Relaxed point defects in Gd12La4Al16O47 (Pm)

Each is one defect in a periodic cell, named by the atoms that it adds and removes. Nearby atoms may have rearranged, and its site needn't be the most stable one. Unless it was free, the lattice is the bulk crystal's, which may come from another functional.

One Gd vacancy (Al32Gd23La8O94, net moment 50 μB), relaxed in r2SCAN:
157
Lattice="7.4992 -7.477 -0.0005 7.4992 7.477 -0.0005 14.9449 0 14.9775" pbc="T T T"
O 9.155 -5.309 0.02
O 9.16 -2.191 0.019
O 5.844 -1.603 0.01
O 13.348 -1.616 0.017
O 5.844 1.582 0.01
O 13.348 1.595 0.017
O 9.16 2.17 0.02
O 9.155 5.288 0.02
Gd 11.074 -3.749 0.095
Gd 11.073 3.728 0.095
Gd 7.409 -3.75 0.151
Gd 7.409 3.729 0.151
O 5.367 -3.75 1.578
O 9.037 -0.011 1.633
O 16.514 -0.011 1.64
O 5.367 3.728 1.579
O 3.732 -1.61 1.653
O 11.237 -1.625 1.658
O 3.732 1.589 1.653
O 11.237 1.604 1.658
Al 5.619 -1.881 1.849
Al 5.619 1.859 1.85
Al 9.349 -5.63 1.875
Al 9.345 -1.871 1.871
Al 13.125 -1.883 1.854
Al 9.345 1.85 1.871
Al 13.126 1.862 1.854
Al 9.349 5.609 1.876
O 7.487 -5.307 2.087
O 9.686 -3.758 2.14
O 7.483 -2.189 2.066
O 13.352 -0.011 2.137
O 7.483 2.168 2.067
O 9.687 3.736 2.14
O 7.487 5.285 2.088
O 5.857 -0.011 2.153
Gd 15.091 -0.011 3.624
O 12.946 -5.312 3.73
O 12.954 -2.151 3.746
La 3.867 -0.011 3.69
Gd 7.573 -0.011 3.679
La 11.315 -0.011 3.67
O 12.955 2.13 3.746
O 12.946 5.29 3.73
Gd 14.805 -3.781 3.79
Gd 11.222 -3.73 3.82
O 9.488 -1.563 3.754
O 16.978 -1.522 3.788
O 9.488 1.541 3.754
O 16.977 1.501 3.788
Gd 11.223 3.707 3.819
Gd 14.807 3.76 3.789
O 9.13 -3.717 5.237
O 9.129 3.695 5.236
O 7.513 -1.606 5.405
O 15.052 -1.532 5.442
O 5.508 -0.011 5.372
O 15.053 1.509 5.443
O 7.512 1.584 5.405
O 12.888 -0.011 5.479
Al 13.079 -5.647 5.648
O 11.183 -5.377 5.632
Al 16.824 -2.071 5.581
Al 9.316 -1.97 5.597
Al 13.134 -1.864 5.628
Al 13.134 1.843 5.628
Al 9.316 1.948 5.596
Al 16.824 2.049 5.581
O 11.184 5.353 5.631
Al 13.08 5.624 5.648
O 11.192 -2.042 5.731
O 11.192 2.021 5.73
O 13.415 -3.715 5.807
O 13.417 3.694 5.807
O 16.653 -2.087 7.431
O 16.653 2.066 7.432
O 13.3 -5.656 7.498
O 16.647 -5.403 7.453
O 13.217 -1.667 7.501
Gd 11.339 -0.011 7.455
La 15.009 -0.011 7.52
La 22.373 -0.011 7.454
O 13.217 1.645 7.501
O 16.647 5.381 7.454
O 13.3 5.634 7.498
La 18.71 -3.67 7.576
La 18.709 3.648 7.576
Gd 14.869 -3.777 7.707
Gd 14.869 3.756 7.708
O 12.961 -3.72 9.176
O 11.22 -1.612 9.169
O 24.082 -0.01 9.201
O 11.22 1.591 9.169
O 12.961 3.699 9.177
O 16.578 -0.011 9.305
Al 16.84 -5.622 9.368
Al 13.09 -1.881 9.412
Al 16.873 -1.871 9.366
Al 20.562 -1.871 9.38
O 18.721 -1.807 9.351
O 18.721 1.786 9.352
Al 20.562 1.85 9.38
Al 13.09 1.86 9.412
Al 16.873 1.85 9.366
Al 16.84 5.601 9.368
O 14.975 -2.13 9.524
O 14.975 2.108 9.525
O 14.964 -5.372 9.555
O 17.063 -3.769 9.56
O 13.357 -0.011 9.646
O 20.849 -0.011 9.633
O 17.062 3.748 9.561
O 14.964 5.352 9.555
La 18.751 -0.011 11.096
La 11.255 -0.011 11.196
Gd 15.122 -0.01 11.199
Gd 22.592 -0.011 11.172
O 20.392 -5.332 11.271
Gd 18.613 -3.686 11.338
Gd 22.334 -3.747 11.301
O 20.452 -2.169 11.283
O 16.954 -1.667 11.278
O 24.492 -1.653 11.253
O 16.954 1.646 11.278
O 24.491 1.632 11.253
O 20.453 2.148 11.283
Gd 18.613 3.664 11.338
Gd 22.334 3.726 11.3
O 20.393 5.311 11.27
O 16.595 -3.752 12.82
O 16.595 3.731 12.82
O 14.951 -1.579 12.935
O 22.474 -1.562 12.933
O 22.474 1.541 12.933
O 14.951 1.558 12.935
O 20.296 -0.011 12.953
O 27.804 -0.011 12.984
Al 20.587 -5.592 13.133
Al 16.81 -1.9 13.135
Al 20.601 -1.888 13.127
Al 24.325 -1.902 13.127
Al 16.81 1.879 13.135
Al 20.601 1.867 13.127
Al 24.325 1.881 13.127
Al 20.587 5.571 13.133
O 18.706 -5.325 13.334
O 20.931 -3.744 13.347
O 18.702 -2.172 13.321
O 18.702 2.151 13.32
O 20.931 3.723 13.347
O 18.706 5.304 13.333
O 17.054 -0.011 13.445
O 24.586 -0.011 13.439
Gd 15.008 -0.011 14.809
Gd 22.528 -0.011 14.813
Gd 18.859 -0.011 14.887
Gd 26.361 -0.01 14.911
